Relaxed structures: Fm-3m PrH2(111) on Pmc21 ScAlN2(010) [wurtzite (10-10)]

5 cells of PrH2(111) on 4 of ScAlN2(010), with [1-21] along [100]; the film is strained by +0.7% and −2.1% in the plane and +0.4% along its normal. The learned potential PET-MAD placed the film on the substrate, for up to three pairs of terminations. DFT then relaxed up to 6 Å on each side of the interface, with the rest of the substrate held and the rest of the film rigid, and the same atoms of each slab alone.

The interface (32 Al, 40 H, 64 N, 20 Pr and 32 Sc atoms), relaxed in r2SCAN+rVV10:
188
Lattice="-6.6435 0 0 -3.3217 -9.8678 0 0 0 48" pbc="T T F"
N -6.65 -7.006 6.618
N -3.328 -7.006 6.618
Sc -6.649 -4.965 6.593
Sc -3.327 -4.965 6.593
N -6.65 -2.072 6.618
N -3.328 -2.072 6.618
Sc -6.649 -0.031 6.593
Sc -3.327 -0.031 6.593
Al -8.311 -7.435 7.455
Al -4.989 -7.435 7.455
Al -4.989 -2.501 7.455
Al -1.668 -2.501 7.455
N -8.311 -9.357 7.6
N -4.989 -9.357 7.6
N -4.989 -4.423 7.6
N -1.667 -4.423 7.6
N -8.31 -6.898 9.269
N -4.988 -6.898 9.269
N -4.988 -1.964 9.269
N -1.666 -1.964 9.269
Al -8.309 -5.023 9.389
Al -4.988 -5.023 9.389
Al -4.988 -0.09 9.389
Al -1.666 -0.09 9.389
N -6.648 -9.559 10.294
N -3.326 -9.559 10.294
Sc -6.647 -7.395 10.341
Sc -3.325 -7.395 10.341
N -6.648 -4.625 10.294
N -3.326 -4.625 10.294
Sc -6.647 -2.461 10.341
Sc -3.325 -2.461 10.341
Sc -6.644 -9.865 12.41
Sc -3.322 -9.865 12.41
Sc -6.644 -4.931 12.41
Sc -3.322 -4.931 12.41
N -6.644 -7.093 12.458
N -3.322 -7.093 12.458
N -6.644 -2.159 12.458
N -3.322 -2.159 12.458
Al -8.304 -7.493 13.385
Al -4.983 -7.493 13.385
Al -4.983 -2.559 13.385
Al -1.661 -2.559 13.385
N -8.304 -9.371 13.504
N -4.983 -9.371 13.504
N -4.983 -4.437 13.504
N -1.661 -4.437 13.504
N -8.304 -6.904 15.157
N -4.983 -6.904 15.157
N -4.983 -1.97 15.157
N -1.661 -1.97 15.157
Al -8.304 -5.026 15.275
Al -4.983 -5.026 15.275
Al -4.983 -0.092 15.275
Al -1.661 -0.092 15.275
N -6.644 -9.56 16.203
N -3.322 -9.56 16.203
N -6.644 -4.626 16.203
N -3.322 -4.626 16.203
Sc -6.644 -7.398 16.25
Sc -3.322 -7.398 16.25
Sc -6.644 -2.464 16.25
Sc -3.322 -2.464 16.25
Sc -6.644 -9.865 18.326
Sc -3.322 -9.865 18.326
Sc -6.644 -4.931 18.326
Sc -3.322 -4.931 18.326
N -6.644 -7.093 18.374
N -3.322 -7.093 18.374
N -6.644 -2.159 18.374
N -3.322 -2.159 18.374
Al -8.304 -7.493 19.301
Al -4.983 -7.493 19.301
Al -4.983 -2.559 19.301
Al -1.661 -2.559 19.301
N -8.304 -9.371 19.42
N -4.983 -9.371 19.42
N -4.983 -4.437 19.42
N -1.661 -4.437 19.42
N -8.304 -6.904 21.072
N -4.983 -6.904 21.072
N -4.983 -1.97 21.072
N -1.661 -1.97 21.072
Al -8.304 -5.026 21.191
Al -4.983 -5.026 21.191
Al -4.983 -0.092 21.191
Al -1.661 -0.092 21.191
N -6.644 -9.56 22.118
N -3.322 -9.56 22.118
N -6.644 -4.626 22.118
N -3.322 -4.626 22.118
Sc -6.644 -7.398 22.166
Sc -3.322 -7.398 22.166
Sc -6.644 -2.464 22.166
Sc -3.322 -2.464 22.166
Sc -6.619 -4.933 24.24
Sc -3.3 -4.921 24.235
Sc -6.608 -0.001 24.24
Sc -6.62 -9.854 24.257
N -6.62 -7.103 24.28
N -3.291 -7.087 24.26
N -6.614 -2.151 24.269
N -3.296 -2.144 24.286
Al -8.293 -7.508 25.192
Al -4.94 -7.499 25.172
Al -1.626 -2.555 25.186
Al -4.963 -2.526 25.212
N -4.939 -9.371 25.328
N -4.96 -4.405 25.312
N -1.636 -4.436 25.319
N -8.284 -9.386 25.365
N -4.915 -6.877 26.917
N -1.581 -1.96 26.946
N -8.315 -6.921 26.953
N -4.993 -1.937 27.006
Al -8.303 -5.036 27.107
Al -4.93 -4.993 27.086
Al -1.58 -0.07 27.12
Al -4.974 -0.037 27.205
Sc -6.595 -7.361 27.953
N -6.622 -4.754 28.014
N -3.302 -4.519 28.015
Sc -6.622 -2.627 28.029
Sc -3.27 -2.398 27.984
N -6.561 -9.534 28.064
Sc -3.318 -7.307 28.065
N -3.307 -9.456 28.159
H -2.874 -6.201 29.825
H -3.027 -1.936 29.949
H -6.335 -7.472 29.96
H -6.192 -3.319 29.961
Pr -5.157 -9.652 30.371
Pr -5.176 -5.504 30.525
Pr -1.847 -3.915 30.585
Pr -8.511 -7.777 31.002
Pr -5.205 -1.64 30.971
H -4.208 -7.588 31.403
H -0.89 -1.848 31.431
H -9.722 -9.645 31.462
H -7.203 -9.646 31.51
H -7.325 -5.743 31.47
H -4.02 -3.678 31.47
H -5.185 -9.645 32.973
H -5.184 -5.684 32.961
H -1.859 -3.727 32.988
H -8.505 -7.658 33.232
H -5.189 -1.757 33.205
Pr -4.164 -7.654 33.872
Pr -7.4 -5.654 33.886
Pr -4.081 -3.769 33.879
Pr -0.838 -1.759 33.885
Pr -7.35 -9.646 33.951
H -9.652 -9.639 34.69
H -6.348 -7.641 34.718
H -3.006 -5.719 34.715
H -6.325 -3.696 34.714
H -3.029 -1.78 34.716
H -7.429 -9.638 36.237
H -4.107 -7.665 36.237
H -7.429 -5.691 36.237
H -4.107 -3.717 36.237
H -0.786 -1.744 36.237
Pr -9.669 -9.639 37.107
Pr -6.347 -7.666 37.107
Pr -3.025 -5.692 37.107
Pr -6.347 -3.719 37.107
Pr -3.026 -1.745 37.107
H -5.262 -9.636 38.002
H -8.583 -7.663 38.002
H -5.262 -5.689 38.002
H -1.94 -3.716 38.002
H -5.262 -1.742 38.002
H -9.684 -9.639 39.549
H -6.362 -7.666 39.549
H -3.04 -5.692 39.549
H -6.362 -3.719 39.549
H -3.04 -1.745 39.549
Pr -5.272 -9.64 40.341
Pr -8.594 -7.666 40.341
Pr -5.272 -5.692 40.341
Pr -1.951 -3.719 40.341
Pr -5.272 -1.745 40.341
H -7.511 -9.636 41.304
H -4.189 -7.662 41.304
H -7.511 -5.689 41.304
H -4.189 -3.715 41.304
H -0.867 -1.742 41.304

The strained slab of Fm-3m PrH2(111) alone (40 H and 20 Pr atoms), relaxed in r2SCAN+rVV10:
60
Lattice="-6.6435 0 0 -3.3217 -9.8678 0 0 0 25.6" pbc="T T F"
H -9.504 -9.609 7.129
H -6.182 -7.635 7.129
H -2.86 -5.662 7.129
H -6.182 -3.688 7.129
H -2.86 -1.715 7.129
Pr -5.094 -9.609 8.089
Pr -8.416 -7.636 8.089
Pr -5.094 -5.662 8.089
Pr -1.772 -3.688 8.089
Pr -5.094 -1.715 8.089
H -7.333 -9.61 8.796
H -4.011 -7.636 8.796
H -7.333 -5.662 8.796
H -4.011 -3.689 8.796
H -0.69 -1.715 8.796
H -5.108 -9.614 10.385
H -8.43 -7.64 10.385
H -5.108 -5.666 10.385
H -1.786 -3.693 10.385
H -5.108 -1.719 10.385
Pr -7.347 -9.614 11.215
Pr -4.026 -7.641 11.215
Pr -7.348 -5.667 11.215
Pr -4.026 -3.693 11.215
Pr -0.704 -1.72 11.215
H -9.585 -9.614 12.055
H -6.263 -7.64 12.055
H -2.941 -5.667 12.055
H -6.263 -3.693 12.055
H -2.941 -1.72 12.055
H -7.355 -9.61 13.579
H -4.034 -7.636 13.579
H -7.355 -5.662 13.579
H -4.034 -3.689 13.579
H -0.712 -1.715 13.579
Pr -9.595 -9.611 14.45
Pr -6.273 -7.637 14.45
Pr -2.952 -5.664 14.45
Pr -6.274 -3.69 14.45
Pr -2.952 -1.716 14.45
H -5.188 -9.608 15.345
H -8.51 -7.634 15.345
H -5.188 -5.661 15.345
H -1.866 -3.687 15.345
H -5.188 -1.714 15.345
H -9.61 -9.611 16.892
H -6.288 -7.637 16.892
H -2.966 -5.664 16.892
H -6.288 -3.69 16.892
H -2.966 -1.716 16.892
Pr -5.199 -9.611 17.684
Pr -8.52 -7.637 17.684
Pr -5.199 -5.664 17.684
Pr -1.877 -3.69 17.684
Pr -5.199 -1.717 17.684
H -7.437 -9.607 18.646
H -4.115 -7.633 18.646
H -7.437 -5.66 18.646
H -4.115 -3.686 18.646
H -0.793 -1.713 18.646
